Relaxed crystal structures

InGa(BO3)2 (R-3), relaxed in r2SCAN+rVV10:
{"group": "R-3", "cell": {"a": 4.695, "c": 14.796}, "sites": [["In", "3a", 0, 0, 0], ["Ga", "3b", 0, 0, 0.5], ["B", "6c", 0, 0, 0.2438], ["O", "18f", 0.282, -0.0209, 0.2454]]}

TlGa(BO3)2 (R-3), relaxed in r2SCAN+rVV10:
{"group": "R-3", "cell": {"a": 4.76, "c": 15.077}, "sites": [["Tl", "3a", 0, 0, 0], ["Ga", "3b", 0, 0, 0.5], ["B", "6c", 0, 0, 0.2418], ["O", "18f", 0.2711, -0.0328, 0.2434]]}

InGa(BO3)2 (P312), relaxed in r2SCAN+rVV10:
{"group": "P312", "cell": {"a": 4.654, "c": 5.105}, "sites": [["In", "1c", "1/3", "2/3", 0], ["Ga", "1f", "2/3", "1/3", 0.5], ["B", "2g", 0, 0, 0.2631], ["O", "6l", 0.3049, 0.0193, 0.2617]]}

MgGa2GeO6 (R3), relaxed in r2SCAN+rVV10:
{"group": "R3", "cell": {"a": 4.966, "c": 13.407}, "sites": [["Ga", "3a", 0, 0, 0.1445], ["Ga", "3a", 0, 0, 0.3539], ["Mg", "3a", 0, 0, 0.6384], ["Ge", "3a", 0, 0, 0.8482], ["O", "9b", 0.3182, 0.0297, 0.2461], ["O", "9b", 0.7008, 0.0053, 0.7516]]}

Mg2GaTaO6 (R3), relaxed in r2SCAN+rVV10:
{"group": "R3", "cell": {"a": 5.105, "c": 13.712}, "sites": [["Mg", "3a", 0, 0, 0.1445], ["Ga", "3a", 0, 0, 0.3591], ["Mg", "3a", 0, 0, 0.647], ["Ta", "3a", 0, 0, 0.8556], ["O", "9b", 0.3156, 0.0243, 0.255], ["O", "9b", 0.7091, 0.0215, 0.7551]]}

LiGa2TaO6 (R3), relaxed in r2SCAN:
{"group": "R3", "cell": {"a": 5.046, "c": 13.758}, "sites": [["Li", "3a", 0, 0, 0.135], ["Ga", "3a", 0, 0, 0.3615], ["Ga", "3a", 0, 0, 0.6569], ["Ta", "3a", 0, 0, 0.86], ["O", "9b", 0.3238, 0.0074, 0.2631], ["O", "9b", 0.7174, 0.0262, 0.7583]]}
